Relaxed crystal structures

BaMgGeTe4 (I-4), relaxed in r2SCAN+rVV10:
{"group": "I-4", "cell": {"a": 7.574, "c": 8.798}, "sites": [["Ge", "2a", 0, 0, 0], ["Ba", "2b", 0, 0, 0.5], ["Mg", "2c", 0, 0.5, 0.25], ["Te", "8g", 0.1985, 0.1985, 0.1676]]}

BaMgZrTe4 (I-4), relaxed in r2SCAN+rVV10:
{"group": "I-4", "cell": {"a": 7.722, "c": 8.946}, "sites": [["Zr", "2a", 0, 0, 0], ["Ba", "2b", 0, 0, 0.5], ["Mg", "2c", 0, 0.5, 0.25], ["Te", "8g", 0.2058, 0.209, 0.1746]]}

BaCaGeTe4 (I-4), relaxed in r2SCAN+rVV10:
{"group": "I-4", "cell": {"a": 7.704, "c": 8.541}, "sites": [["Ge", "2a", 0, 0, 0], ["Ba", "2b", 0, 0, 0.5], ["Ca", "2c", 0, 0.5, 0.25], ["Te", "8g", 0.2221, 0.1728, 0.1673]]}

LaMgAlTe4 (I-4), relaxed in r2SCAN+rVV10:
{"group": "I-4", "cell": {"a": 7.445, "c": 8.106}, "sites": [["Al", "2a", 0, 0, 0], ["La", "2b", 0, 0, 0.5], ["Mg", "2c", 0, 0.5, 0.25], ["Te", "8g", 0.2125, 0.1999, 0.1774]]}

LaMgGaTe4 (I-4), relaxed in r2SCAN+rVV10:
{"group": "I-4", "cell": {"a": 7.437, "c": 8.07}, "sites": [["Ga", "2a", 0, 0, 0], ["La", "2b", 0, 0, 0.5], ["Mg", "2c", 0, 0.5, 0.25], ["Te", "8g", 0.2137, 0.1995, 0.1785]]}

BaScAlTe4 (I-4), relaxed in r2SCAN+rVV10:
{"group": "I-4", "cell": {"a": 7.612, "c": 8.807}, "sites": [["Al", "2a", 0, 0, 0], ["Ba", "2b", 0, 0, 0.5], ["Sc", "2c", 0, 0.5, 0.25], ["Te", "8g", 0.1997, 0.2043, 0.1652]]}

BaMgTiTe4 (I-4), relaxed in r2SCAN+rVV10:
{"group": "I-4", "cell": {"a": 7.621, "c": 8.842}, "sites": [["Ti", "2a", 0, 0, 0], ["Ba", "2b", 0, 0, 0.5], ["Mg", "2c", 0, 0.5, 0.25], ["Te", "8g", 0.1988, 0.201, 0.1669]]}

BaMgTiTe4 (I-4), relaxed in r2SCAN:
{"group": "I-4", "cell": {"a": 7.692, "c": 8.949}, "sites": [["Ti", "2a", 0, 0, 0], ["Ba", "2b", 0, 0, 0.5], ["Mg", "2c", 0, 0.5, 0.25], ["Te", "8g", 0.1941, 0.2027, 0.1652]]}

LiBaNbTe4 (I-4), relaxed in r2SCAN+rVV10:
{"group": "I-4", "cell": {"a": 7.648, "c": 8.801}, "sites": [["Nb", "2a", 0, 0, 0], ["Ba", "2b", 0, 0, 0.5], ["Li", "2c", 0, 0.5, 0.25], ["Te", "8g", 0.2003, 0.1955, 0.1712]]}

BaScInTe4 (I-4), relaxed in r2SCAN+rVV10:
{"group": "I-4", "cell": {"a": 7.745, "c": 8.878}, "sites": [["In", "2a", 0, 0, 0], ["Ba", "2b", 0, 0, 0.5], ["Sc", "2c", 0, 0.5, 0.25], ["Te", "8g", 0.2081, 0.2141, 0.1754]]}

LaMgInTe4 (I-4), relaxed in r2SCAN+rVV10:
{"group": "I-4", "cell": {"a": 7.569, "c": 8.17}, "sites": [["In", "2a", 0, 0, 0], ["La", "2b", 0, 0, 0.5], ["Mg", "2c", 0, 0.5, 0.25], ["Te", "8g", 0.2207, 0.2099, 0.1888]]}

LaMgGaTe4 (I222), relaxed in r2SCAN+rVV10:
{"group": "I222", "cell": {"a": 7.91, "b": 8.053, "c": 6.94}, "sites": [["La", "2a", 0, 0, 0], ["Ga", "2b", 0.5, 0, 0], ["Mg", "2d", 0, 0.5, 0], ["Te", "8k", 0.3154, 0.1842, 0.2332]]}

LaMgGaTe4 (Pnma), relaxed in r2SCAN+rVV10:
{"group": "Pbnm", "cell": {"a": 7.085, "b": 15.524, "c": 8.79}, "sites": [["Mg", "4a", 0, 0, 0], ["La", "4c", 1.0116, 0.2607, 0.25], ["Ga", "4c", 0.4123, 0.0781, 0.25], ["Te", "4c", 0.7759, 0.0819, 0.25], ["Te", "4c", 0.2716, 0.4308, 0.25], ["Te", "8d", 0.2556, 0.1532, 0.0092]]}

LaMgGaTe4 (Ama2), relaxed in r2SCAN+rVV10:
{"group": "Ama2", "cell": {"a": 11.341, "b": 11.175, "c": 7.061}, "sites": [["La", "4a", 0, 0, 0.993], ["Ga", "4b", 0.25, 0.2674, -0.0128], ["Mg", "4b", 0.25, 0.2291, 0.4751], ["Te", "8c", 0.066, 0.2593, 0.2138], ["Te", "4b", 0.25, 0.0698, 0.7751], ["Te", "4b", 0.25, 0.4332, 0.7286]]}
